Relaxed structures: Fm-3m Cs2TeCl6(100) on Fm-3m ScN(100)

1 cell of Cs2TeCl6(100) on 5 of ScN(100), with [01-1] along [01-3]; the film is strained by −3.0% and −3.0% in the plane and +2.6% along its normal. The learned potential PET-MAD placed the film on the substrate, for up to three pairs of terminations. DFT then relaxed up to 6 Å on each side of the interface, with the rest of the substrate held and the rest of the film rigid, and the same atoms of each slab alone.

The interface (24 Cl, 8 Cs, 50 N, 50 Sc and 4 Te atoms), relaxed in r2SCAN+rVV10:
136
Lattice="3.1844 6.3688 0 -6.3688 3.1844 0 0 0 57.6" pbc="T T F"
N -3.184 3.183 6.635
N 0 3.183 6.635
N -3.184 6.367 6.635
N 0 6.367 6.635
N -3.184 9.552 6.635
Sc -1.592 1.591 6.662
Sc -4.777 4.775 6.662
Sc -1.592 4.775 6.662
Sc 1.592 4.775 6.662
Sc -1.592 7.959 6.662
N -1.594 1.591 8.819
Sc -6.366 3.185 8.835
Sc -3.182 3.185 8.835
Sc 0.003 3.185 8.835
N -4.778 4.775 8.819
N -1.594 4.775 8.819
N 1.591 4.775 8.819
Sc -3.182 6.369 8.835
Sc 0.003 6.369 8.835
N -1.594 7.96 8.819
N 0 0 11.054
Sc -1.592 1.592 11.054
N -3.184 3.184 11.054
N 0 3.184 11.054
Sc -4.777 4.777 11.054
Sc -1.592 4.777 11.054
Sc 1.592 4.777 11.054
N -3.184 6.369 11.054
N 0 6.369 11.054
Sc -1.592 7.961 11.054
Sc 0 0 13.306
N -1.592 1.592 13.306
Sc -3.184 3.184 13.306
Sc 0 3.184 13.306
N -4.777 4.777 13.306
N -1.592 4.777 13.306
N 1.592 4.777 13.306
Sc -3.184 6.369 13.306
Sc 0 6.369 13.306
N -1.592 7.961 13.306
N 0 0 15.558
Sc -1.592 1.592 15.558
N -3.184 3.184 15.558
N 0 3.184 15.558
Sc -4.777 4.777 15.558
Sc -1.592 4.777 15.558
Sc 1.592 4.777 15.558
N -3.184 6.369 15.558
N 0 6.369 15.558
Sc -1.592 7.961 15.558
Sc 0 0 17.809
N -1.592 1.592 17.809
Sc -3.184 3.184 17.809
Sc 0 3.184 17.809
N -4.777 4.777 17.809
N -1.592 4.777 17.809
N 1.592 4.777 17.809
Sc -3.184 6.369 17.809
Sc 0 6.369 17.809
N -1.592 7.961 17.809
N 0 0 20.061
Sc -1.592 1.592 20.061
N -3.184 3.184 20.061
N 0 3.184 20.061
Sc -4.777 4.777 20.061
Sc -1.592 4.777 20.061
Sc 1.592 4.777 20.061
N -3.184 6.369 20.061
N 0 6.369 20.061
Sc -1.592 7.961 20.061
N -1.593 1.593 22.298
Sc -3.183 3.183 22.298
Sc -0.002 3.186 22.298
N -4.777 4.777 22.298
N -1.591 4.776 22.299
N 1.593 4.777 22.295
Sc -3.185 6.371 22.299
Sc 0 6.369 22.3
N -1.593 7.961 22.295
Sc -3.184 9.551 22.299
N -0.004 0.004 24.549
Sc -1.598 1.581 24.545
N -3.186 3.185 24.543
N 0.002 3.185 24.543
Sc -4.776 4.777 24.531
Sc -1.587 4.788 24.545
Sc 1.591 4.788 24.546
N -3.181 6.366 24.549
Sc -1.591 7.951 24.546
N 0 6.369 24.553
N -1.586 1.608 26.745
Sc -3.194 3.185 26.685
Sc 0.01 3.183 26.683
N -4.776 4.777 26.73
N -1.597 4.764 26.75
N 1.598 4.77 26.719
Sc -3.188 6.375 26.729
N -1.598 7.969 26.718
Sc -3.181 9.549 26.729
Sc 0 6.369 26.805
Cl 0.016 6.423 29.666
Cs -1.567 3.239 30.052
Te 0.024 6.421 32.331
Cl -0.75 0.85 32.409
Cl -3.957 2.463 32.412
Cl 0.824 4.011 32.411
Cl -2.384 5.622 32.416
Cl 0.027 6.422 34.845
Cs -1.566 3.238 35.028
Cs -3.157 8.017 34.991
Cl -4.75 4.833 35.119
Cl -0.777 0.822 37.675
Cl -3.924 2.433 37.673
Cl 0.796 4.047 37.676
Te -4.75 4.832 37.674
Cl -2.355 5.657 37.675
Cl -4.749 4.832 40.239
Cs -1.564 3.24 40.337
Cs -3.155 8.018 40.338
Cl 0.027 6.425 40.44
Cl -0.762 0.88 43.003
Cl -3.98 2.455 43.004
Cl 0.853 4.025 43.001
Cl -2.369 5.599 43.003
Te 0.026 6.424 43.002
Cl 0.026 6.419 45.569
Cs -3.159 8.016 45.643
Cs -1.568 3.239 45.695
Cl -4.755 4.83 45.853
Cl -0.792 0.823 48.326
Cl -3.954 2.413 48.329
Cl 0.817 4.055 48.331
Cl -2.348 5.645 48.324
Te -4.752 4.828 48.404
Cs -3.162 8.015 50.702
Cl -4.745 4.825 51.01

The strained slab of Fm-3m Cs2TeCl6(100) alone (24 Cl, 8 Cs and 4 Te atoms), relaxed in r2SCAN+rVV10:
36
Lattice="3.1844 6.3688 0 -6.3688 3.1844 0 0 0 34.56" pbc="T T F"
Cl -0.025 6.465 6.619
Cs -1.651 3.299 6.944
Te 0.027 6.441 9.227
Cl -0.749 0.886 9.255
Cl -3.963 2.486 9.323
Cl 0.821 4.026 9.258
Cl -2.388 5.633 9.325
Cl 0.053 6.43 11.771
Cs -3.15 8.028 11.919
Cs -1.556 3.254 11.964
Cl -4.748 4.846 12.054
Cl -0.773 0.834 14.616
Cl -3.919 2.445 14.614
Cl 0.801 4.059 14.617
Te -4.746 4.843 14.615
Cl -2.35 5.668 14.615
Cl -4.745 4.844 17.18
Cs -1.56 3.252 17.278
Cs -3.15 8.03 17.279
Cl 0.031 6.436 17.38
Cl -0.758 0.891 19.943
Cl -3.976 2.467 19.945
Cl 0.857 4.037 19.942
Cl -2.365 5.61 19.944
Te 0.031 6.436 19.943
Cl 0.03 6.43 22.51
Cs -1.563 3.251 22.636
Cs -3.155 8.027 22.584
Cl -4.75 4.841 22.793
Cl -0.788 0.835 25.267
Cl -3.95 2.424 25.269
Cl 0.821 4.067 25.271
Te -4.747 4.84 25.345
Cl -2.343 5.657 25.264
Cs -3.158 8.027 27.643
Cl -4.74 4.836 27.951
